Relaxed structures from a DFT study of gaseous WCp2; name: bis(cyclopentadienyl)tungsten

They can include metastable forms and fragments. An ion may have rearranged or come apart. Learned potentials proposed many of the starting structures.

The neutral form of WCp2 (10 C, 10 H and 1 W atoms, triplet), relaxed in ωB97X-D3(BJ):
21
pbc="F F F"
W -0.05 0.004 -0.007
C -1.156 -1.839 0.89
C 0.208 -1.803 1.324
C 1.045 -1.928 0.154
C 0.174 -2.034 -0.991
C -1.174 -1.982 -0.523
H -2.033 -1.76 1.531
H 0.548 -1.757 2.357
H 2.129 -2.027 0.147
H 0.485 -2.179 -2.025
H -2.067 -2.021 -1.146
C -0.785 2.046 -0.881
C -0.771 2.152 0.535
C 0.568 1.933 0.993
C 1.395 1.692 -0.166
C 0.541 1.76 -1.327
H -1.664 2.145 -1.517
H -1.637 2.354 1.165
H 0.91 2.005 2.024
H 2.478 1.58 -0.171
H 0.857 1.66 -2.365

The cation of WCp2 (10 C, 10 H and 1 W atoms, charge +1, quartet), relaxed in ωB97X-D3(BJ):
21
pbc="F F F"
W -0.002 0 -0.002
C -1.161 -1.807 0.878
C 0.192 -1.896 1.323
C 1.023 -2.074 0.177
C 0.184 -2.098 -0.977
C -1.166 -1.933 -0.544
H -2.038 -1.677 1.513
H 0.53 -1.849 2.359
H 2.108 -2.188 0.184
H 0.515 -2.232 -2.007
H -2.047 -1.918 -1.186
C -0.802 1.995 -0.875
C -0.781 2.116 0.546
C 0.576 2.023 0.976
C 1.394 1.846 -0.18
C 0.542 1.828 -1.324
H -1.689 2.037 -1.509
H -1.649 2.266 1.19
H 0.928 2.091 2.006
H 2.481 1.752 -0.188
H 0.863 1.718 -2.361

The anion of WCp2 (10 C, 10 H and 1 W atoms, charge -1, doublet), relaxed in ωB97X-D3(BJ):
21
pbc="F F F"
W 0.037 -0.002 0.027
C 0.779 -2.081 0.862
C 0.712 -2.137 -0.559
C -0.652 -1.901 -0.954
C -1.424 -1.695 0.252
C -0.523 -1.808 1.368
H 1.681 -2.208 1.462
H 1.546 -2.358 -1.226
H -1.048 -1.987 -1.967
H -2.509 -1.596 0.314
H -0.792 -1.732 2.422
C -0.235 1.768 -1.328
C -1.007 1.983 -0.123
C -0.079 2.115 0.968
C 1.239 1.986 0.448
C 1.156 1.77 -0.956
H -0.624 1.732 -2.347
H -2.086 2.138 -0.067
H -0.334 2.318 2.008
H 2.16 2.028 1.032
H 2.004 1.667 -1.635
